Relaxed structures from a DFT study of an O vacancy near the interface of amorphous HfO2 on amorphous InGaZnO4

They can include metastable forms and reference structures, such as a clean host or a free molecule. Learned potentials proposed many of the starting structures, and made any amorphous part.

A periodic cell (Ga40Hf80In40O319Zn40, charge +2), relaxed in HSE06:
519
Lattice="11 11 0 -11 11 0 0 0 26.3517" pbc="T T T"
O 6.01 8.396 0.049
O -4.934 8.38 0.133
O -3.157 12.017 0.061
O 7.819 12.008 0.076
In 1.711 9.262 0.226
In 1.743 20.213 0.153
O 4.339 5.687 0.402
O -5.813 11.045 0.452
O 5.183 11.038 0.45
O 4.325 16.703 0.476
Ga 0.876 4.33 0.707
O -7.551 8.243 0.712
O 3.417 8.226 0.652
In -1.549 2.212 0.822
In -1.537 13.285 0.826
O -0.63 5.599 0.901
Ga 1.245 15.168 0.87
O 0.408 18.579 0.881
Zn -5.744 12.982 0.967
Zn 5.244 12.992 0.991
O 0.189 7.935 1.099
Zn 6.984 7.461 1.45
O -2.043 18.162 1.523
Zn -4.029 7.474 1.631
O 7.591 9.684 1.558
O -3.325 9.778 1.552
O -3.816 5.397 1.729
In -6.136 9.53 1.809
In -1.293 9.487 1.84
In 4.818 9.51 1.777
In 9.661 9.803 1.809
O 0.71 10.27 1.813
In -9.127 11.986 1.808
O -3.998 16.387 1.785
O 0.761 21.138 1.799
In 1.916 11.95 1.888
O 0.825 2.83 1.99
O 1.828 5.351 1.972
Zn -3.69 11.595 2.071
Zn 7.224 11.553 2.056
O -7.348 13.126 2.146
O 1.69 16.409 2.104
In 3.615 6.562 2.162
O 3.713 13.008 2.238
O 1.004 13.823 2.17
Ga -2 5.501 2.258
O -2.216 7.443 2.333
O -4.351 13.423 2.313
In 3.622 17.519 2.27
Ga 0.622 6.728 2.447
O 6.629 13.396 2.374
Ga 0.638 17.905 2.537
O -1.769 3.63 2.619
O 9.275 11.839 2.583
O -1.656 14.849 2.584
Ga -2.309 16.591 2.589
O 5.367 7.703 2.736
O -1.752 12.07 2.669
O -5.654 7.713 2.8
O 3.182 10.336 2.826
O -7.765 10.473 2.761
Zn 2.857 3.701 2.877
Zn -4.977 15.103 2.934
Zn 6.155 15.189 2.924
O 1.944 7.792 3.105
O 2.003 18.868 3.174
Zn 3.029 14.415 3.285
O -5.136 10.848 3.382
O 5.857 10.764 3.392
O 4.382 4.861 3.469
O 4.436 15.802 3.5
O -0.556 5.895 3.639
Ga 1.568 9.564 3.588
Ga -9.251 9.662 3.563
O -0.603 17.127 3.639
Zn 4.231 11.766 3.744
Zn -6.744 11.953 3.66
In 0.078 3.812 3.77
Zn -2.774 13.511 3.781
Zn 8.119 13.457 3.84
In 0.15 14.988 3.785
O -0.899 20.288 3.837
O -0.683 9.321 3.906
O -9.793 11.546 4.04
O 1.236 11.562 4.088
O -3.131 17.021 4.37
In -1.868 7.617 4.529
O 1.94 3.949 4.597
O -3.33 6.022 4.562
In -0.799 11.425 4.562
In 10.194 11.37 4.596
In 5.675 7.304 4.735
O 1.967 15.071 4.744
In -1.838 18.698 4.746
In -5.168 7.245 4.78
Ga -4.138 10.418 4.836
Ga 6.858 10.375 4.849
O -4.193 14.354 4.927
O 3.716 17.881 4.921
O 3.61 6.846 4.967
O 7.271 8.628 5.013
O -3.679 8.693 4.978
O 6.759 14.312 5.02
O -0.792 2.593 5.181
O -2.803 11.697 5.232
O 8.174 11.68 5.206
O -0.781 13.741 5.152
O 3.725 12.703 5.345
O -8.861 9.484 5.417
O -7.239 12.716 5.357
In 3.57 4.841 5.5
O 2.01 9.401 5.452
In 3.649 15.933 5.621
Ga -3.669 15.877 5.788
Ga -3.742 4.837 5.906
Zn -5.545 13.182 6.034
Zn 5.418 13.167 6.046
Ga -7.952 8.062 6.118
In -8.956 11.633 6.069
In 2 11.606 6.09
Ga 2.966 8.017 6.18
O -5.25 16.742 6.166
O -5.353 5.659 6.324
O -5.016 11.121 6.309
O 5.966 11.1 6.296
O -1.065 7.503 6.462
O -0.059 10.786 6.481
O -0.016 21.719 6.475
O -1.049 18.558 6.615
O -6.206 8.498 6.712
O 4.752 8.483 6.677
Zn 0.367 8.823 6.779
Ga -0.353 3.04 6.926
Ga -0.336 14.081 6.917
Zn 0.464 19.81 6.879
Ga -3.238 12 7.079
Ga 7.737 11.988 7.083
O -2.658 15.929 7.332
O 0.088 4.751 7.405
O -2.657 4.892 7.397
O 1.812 7.433 7.449
O 1.874 18.434 7.36
O 3.352 4.544 7.519
Ga -6.104 10.178 7.461
Ga 4.878 10.151 7.454
O 0.083 15.785 7.467
O 1.014 1.909 7.579
Ga -1.217 6.085 7.579
O 1.017 12.944 7.581
O -4.499 13.294 7.648
O 3.31 15.533 7.608
Zn 5.592 6.97 7.703
O -7.855 10.717 7.697
O 3.134 10.702 7.68
O -1.783 13.205 7.746
O 6.478 13.26 7.677
Ga -1.23 17.092 7.667
O -1.797 2.164 7.753
Zn -5.446 6.993 7.765
O 8.463 10.579 8.02
Zn 1.759 5.595 8.093
O -2.541 10.622 8.076
Zn 1.756 16.626 8.138
In -0.605 11.415 8.434
In 10.391 11.38 8.418
O -3.809 7.307 8.708
O 7.209 7.299 8.686
O 0.583 9.55 8.818
In -3.197 3.463 8.929
In -3.193 14.484 8.899
O 0.613 20.537 8.857
O -5.238 10.443 9.024
O 5.766 10.426 9
Zn 2.029 2.256 9.161
Ga 4.223 4.548 9.239
O 4.52 6.454 9.216
Ga 2.367 10.004 9.247
Zn 2.036 13.28 9.156
O -0.75 6.657 9.32
In -3.438 9.22 9.27
In 7.559 9.217 9.265
Ga -8.6 10.014 9.268
Ga 4.219 15.546 9.296
O 4.515 17.452 9.29
O -0.739 17.675 9.386
Zn -5.5 12.408 9.45
Zn 5.501 12.389 9.454
O -7.062 13.7 9.527
O 3.945 13.691 9.553
Ga -0.103 8.324 10.044
O -7.354 8.919 10.027
O 3.633 8.917 9.995
O -4.886 15.505 9.965
O 6.116 15.494 10.009
O 2.416 5.39 10.079
O 2.398 16.419 10.133
Ga -0.1 19.351 10.113
O -8.844 11.482 10.282
O 2.139 11.479 10.258
O -3.822 12.982 10.257
O 7.18 12.959 10.275
O -0.915 11.925 10.394
O 10.097 11.892 10.377
In 6.321 6.621 10.54
Ga 3.155 7.142 10.51
O -1.994 3.964 10.61
In -4.667 6.621 10.568
O -1.72 9.015 10.586
O -2.025 14.985 10.612
Ga 3.163 18.152 10.576
O -1.736 20.035 10.601
Ga -1.383 5.692 10.781
Ga -1.392 16.7 10.827
O 1.356 2.764 10.933
O 1.367 13.763 10.942
O 1.391 7.9 11.046
O -4.514 8.801 11.084
O 6.47 8.787 11.067
Ga 4.897 9.832 11.122
Ga -6.082 9.855 11.133
O 1.4 18.915 11.093
O -5.968 11.684 11.296
O 5.016 11.657 11.284
In -2.684 11.702 11.365
In 8.342 11.697 11.379
Zn 0.64 11.619 11.55
Ga 1.7 4.417 11.619
O -2.825 6.442 11.613
Zn -10.355 11.613 11.557
In 3.376 12.849 11.569
In -7.618 12.861 11.575
Ga 1.703 15.41 11.649
O -2.846 17.455 11.625
Zn -4.199 14.395 11.678
Zn 6.79 14.377 11.7
O 4.533 6.73 11.831
O 0 5.219 11.893
O -6.449 6.748 11.894
O -0.015 16.191 11.922
O 3.495 14.926 12.143
O 3.475 3.929 12.151
In -1.131 3.26 12.483
In -2.412 8.461 12.531
In -1.148 14.249 12.485
In -2.418 19.465 12.548
O 0.299 9.959 12.563
O 0.27 20.945 12.562
O -6.749 9.435 12.811
O 4.232 9.411 12.801
Ga 4.457 5.241 12.876
Ga 1.048 8.326 12.941
O -3.071 13.189 12.887
O 7.937 13.188 12.89
Ga 4.464 16.229 12.898
O -2.902 10.525 13.002
O 8.069 10.521 13.007
Ga 1.043 19.327 12.979
O -4.82 15.548 13.138
O -0.228 1.567 13.178
O -0.222 12.575 13.187
O 6.185 15.54 13.16
O -0.615 7.492 13.343
O -8.37 12.026 13.315
O 2.639 12.03 13.32
O -0.62 18.478 13.348
O 2.004 6.707 13.438
Zn -5.469 8.278 13.527
Zn 5.541 8.305 13.536
O 1.999 17.699 13.464
O 1.143 3.917 13.587
O 1.173 14.921 13.603
Zn -3.248 5.814 13.728
Zn -3.255 16.817 13.731
O -3.76 7.653 13.829
O 7.236 7.659 13.847
Zn -0.723 10.733 13.947
O -1.616 4.624 13.99
Zn 10.284 10.734 13.96
O -1.62 15.617 14
Hf 0.222 5.739 14.124
Zn 3.25 10.33 14.147
Hf 0.222 16.725 14.14
Zn -7.739 10.336 14.157
Hf 1.423 2.127 14.465
Hf 1.424 13.123 14.471
Hf -3.576 11.978 14.63
Hf 7.42 11.98 14.629
O 4.255 5.532 14.702
O 1.838 8.86 14.74
O 4.252 16.517 14.724
O 1.842 19.858 14.749
O -5.344 13.266 15.071
O 5.654 13.265 15.08
Hf 2.981 7.15 15.259
O -6.289 8.205 15.346
O 4.711 8.218 15.344
Hf 2.983 18.136 15.278
O -2.033 10.901 15.386
O 8.963 10.899 15.383
Hf -5.34 15.245 15.392
Hf 5.667 15.242 15.407
O -10.339 11.314 15.516
O 0.657 11.319 15.524
O -3.66 5.203 15.681
O -4.908 10.834 15.724
O 6.088 10.836 15.722
O -2.566 13.363 15.728
O 8.437 13.367 15.72
O -3.666 16.203 15.681
O 1.637 5.683 15.813
O -8.131 13.622 15.844
O 1.643 16.664 15.843
O 0.099 2.787 15.939
O -0.803 6.018 15.911
O 2.869 13.618 15.851
O 0.093 13.793 15.942
O -0.8 17.014 15.922
O -7.655 10.744 16.064
O 3.34 10.742 16.056
Hf -1.823 4.28 16.198
Hf -1.822 15.276 16.203
Hf -6.48 12.269 16.519
Hf 4.512 12.265 16.521
Hf -1.002 1.16 16.578
Hf -1.003 12.16 16.587
Hf -9.696 9.732 16.719
Hf 1.302 9.731 16.71
Hf -5.166 9.045 16.792
Hf 5.841 9.047 16.789
O 7.511 8.046 16.94
O -3.49 8.061 16.947
O 2.398 7.859 17.134
O -0.2 8.261 17.144
O 2.399 18.854 17.147
O -0.195 19.255 17.147
O -5.622 15.27 17.327
O 5.382 15.284 17.345
Hf 0.59 6.408 17.437
Hf 1.752 3.339 17.481
Hf 1.75 14.35 17.483
Hf 0.595 17.405 17.459
O -0.128 4.334 17.653
O -0.13 15.338 17.661
O -0.543 10.602 17.835
O 10.467 10.6 17.82
O -5.911 7.403 17.932
O 5.092 7.41 17.919
O -2.698 4.62 17.972
O -5.165 12.452 18.042
O 5.826 12.463 18.046
O -2.698 15.619 17.974
Hf -1.963 8.753 18.149
Hf -1.963 19.751 18.141
Hf -4.272 6.1 18.177
Hf -4.258 17.11 18.154
O -1.671 1.976 18.306
O 2.241 10.258 18.35
O -1.67 12.983 18.322
O -7.535 13.273 18.258
O 3.452 13.278 18.262
O -8.749 10.242 18.36
O 2.093 5.141 18.542
O -5.909 9.906 18.541
O 5.09 9.916 18.529
O -3.047 10.398 18.584
O 7.946 10.395 18.565
O 2.088 16.136 18.574
O 1.032 1.963 18.659
O 1.016 12.98 18.663
Hf -7.467 8.484 19.021
Hf 3.536 8.491 19.004
Hf -5.786 14.2 19.138
Hf 5.191 14.204 19.15
O -2.893 7.182 19.213
O -2.88 18.18 19.201
Hf -1.192 3.78 19.304
O -0.426 6.121 19.323
Hf -1.184 14.787 19.317
O -0.422 17.109 19.342
Hf 9.657 11.409 19.645
O -5.169 5.267 19.721
O 1.658 7.759 19.678
Hf 6.295 11.242 19.747
Hf -1.354 11.42 19.655
Hf -8.451 11.827 19.674
Hf 2.528 11.837 19.672
O -5.175 16.281 19.693
O 1.653 18.755 19.696
Hf -4.706 11.237 19.756
O -1.03 8.927 19.996
O -1.024 19.946 19.978
O -4.174 13.478 20.162
O 6.811 13.486 20.166
Hf 1.368 5.759 20.358
O -6.459 12.248 20.374
O 4.526 12.259 20.371
Hf 1.367 16.764 20.396
O -2.366 4.773 20.572
O -8.031 9.896 20.629
O 2.966 9.903 20.608
O -10.491 11.169 20.616
O 0.492 11.169 20.622
O -2.375 15.772 20.567
O 0.42 4.019 20.709
O -6.766 7.57 20.685
O 4.252 7.583 20.661
O -1.316 2.192 20.759
O -1.333 13.205 20.796
O -6.829 14.805 20.782
O 4.145 14.817 20.799
O 0.404 15.03 20.764
Hf -1.755 6.7 20.914
O -2.912 11.161 20.941
O 8.093 11.157 20.922
Hf -1.757 17.691 20.918
Hf 0.803 9.113 21.02
Hf 0.795 20.113 21.041
O 5.978 9.907 21.447
O -8.727 12.984 21.378
O 2.236 12.99 21.38
O -5.037 9.906 21.463
Hf 4.671 5.688 21.57
Hf 4.634 16.695 21.612
Hf -3.519 3.546 21.722
O 0.156 7.019 21.742
Hf -3.478 14.509 21.734
Hf 0.382 2.232 21.837
O 0.147 18.035 21.759
O -3.113 7.829 21.877
Hf 0.358 13.246 21.89
O -3.13 18.817 21.855
O 2.541 5.913 21.966
O 2.508 16.913 22.029
Hf 4.171 9.189 22.228
O -4.518 5.205 22.304
Hf -6.844 9.192 22.259
Hf -6.875 13.305 22.305
Hf 4.095 13.29 22.299
O -4.489 16.18 22.276
Hf -3.133 9.78 22.409
Hf 7.89 9.766 22.387
O 2.065 8.666 22.593
O -0.952 9.566 22.611
O 2.056 19.665 22.627
O -0.961 20.585 22.567
O 4.02 11.176 22.814
O -2.063 5.678 22.891
O -7 11.19 22.851
O -4.846 13.38 22.868
O 6.129 13.394 22.869
O -2.03 16.686 22.881
O -5.914 7.374 23.126
O 5.12 7.371 23.098
O 4.152 4.261 23.189
O 4.137 15.254 23.225
O -2.358 2.929 23.256
O -2.343 13.972 23.318
O 0.603 0.835 23.448
Hf 1.515 6.942 23.423
O 0.365 3.388 23.504
O 0.603 11.83 23.472
Hf -3.763 17.686 23.548
Hf 1.473 17.957 23.489
Hf -3.783 6.73 23.556
O 0.358 14.4 23.602
O -2.498 11.132 24.02
O 8.47 11.142 24.009
O -3.736 8.751 24.14
O 7.4 8.706 24.17
O 3.192 13.026 24.226
Hf -1.318 4.404 24.319
Hf 10.382 10.482 24.345
O -7.733 13.11 24.304
Hf -0.615 10.442 24.365
Hf -1.322 15.502 24.41
O -7.083 9.239 24.547
O 3.931 9.221 24.486
O 6.079 11.26 24.539
O 0.071 6.02 24.589
O -4.893 11.278 24.553
Hf -3.71 12.972 24.585
Hf 7.259 12.966 24.555
O 2.938 6.298 24.661
O -0.001 17.135 24.686
O 2.926 17.346 24.721
Hf 4.073 11.191 24.832
O -5.14 5.797 24.926
O 0.592 8.63 24.883
Hf -6.891 11.218 24.863
O -5.105 16.799 24.897
O 0.517 19.726 24.866
Hf 1.191 2.088 24.989
Hf 1.207 13.116 24.992
Hf 4.009 4.311 25.151
Hf 4.114 15.354 25.181
O -2.552 6.307 25.303
Hf 4.549 7.367 25.284
O -2.532 17.169 25.3
Hf -6.453 7.409 25.36
O -2.745 3.534 25.644
O -5.403 14.048 25.711
O 5.57 13.985 25.696
O -2.691 14.515 25.724
Hf -0.867 7.264 25.846
Hf -3.74 10.021 25.801
Hf 7.205 10.028 25.779
O -0.235 0.868 25.929
O -0.256 3.375 25.918
O -1.689 9.265 25.905
O -0.272 12.032 25.904
Hf -1.055 18.436 25.904
O 2.255 3.681 25.989
O 9.302 9.393 25.978
O -8.656 11.345 26.095
O 2.336 11.321 26.105
O 2.458 14.521 26.066
Zn -3.997 4.907 26.229
O -0.177 14.713 26.169
Zn -4.113 15.8 26.28
